Relaxed crystal structures

MnOs (Pm-3m), no spin, relaxed in r2SCAN:
{"group": "Pm-3m", "cell": {"a": 2.921}, "sites": [["Mn", "1a", 0, 0, 0], ["Os", "1b", 0.5, 0.5, 0.5]]}

CrOs (Pm-3m), relaxed in r2SCAN:
{"group": "Pm-3m", "cell": {"a": 2.996}, "sites": [["Cr", "1a", 0, 0, 0], ["Os", "1b", 0.5, 0.5, 0.5]]}
